Relaxed crystal structures

NaTlTe (P4/nmm), relaxed in r2SCAN+rVV10:
{"group": "P4/nmm", "origin": 2, "cell": {"a": 5.065, "c": 7.409}, "sites": [["Na", "2a", 0.75, 0.25, 0], ["Tl", "2c", 0.25, 0.25, 0.3353], ["Te", "2c", 0.25, 0.25, 0.7568]]}

NaAgTe (P4/nmm), relaxed in r2SCAN+rVV10:
{"group": "P4/nmm", "origin": 2, "cell": {"a": 4.48, "c": 7.476}, "sites": [["Ag", "2a", 0.75, 0.25, 0], ["Na", "2c", 0.25, 0.25, 0.3295], ["Te", "2c", 0.25, 0.25, 0.7516]]}

LiAgTe (P4/nmm), relaxed in r2SCAN+rVV10:
{"group": "P4/nmm", "origin": 2, "cell": {"a": 4.284, "c": 7.105}, "sites": [["Ag", "2a", 0.75, 0.25, 0], ["Li", "2c", 0.25, 0.25, 0.3238], ["Te", "2c", 0.25, 0.25, 0.7251]]}

LiAgTe (P4/nmm), relaxed in r2SCAN+rVV10:
{"group": "P4/nmm", "origin": 2, "cell": {"a": 4.611, "c": 6.562}, "sites": [["Ag", "2a", 0.75, 0.25, 0], ["Li", "2b", 0.75, 0.25, 0.5], ["Te", "2c", 0.25, 0.25, 0.7341]]}

LiAgTe (Pnma), relaxed in r2SCAN+rVV10:
{"group": "Pnma", "cell": {"a": 7.383, "b": 4.362, "c": 8.269}, "sites": [["Ag", "4c", 0.114, 0.25, 0.053], ["Li", "4c", 0.052, 0.25, 0.6823], ["Te", "4c", 0.229, 0.25, 0.3785]]}
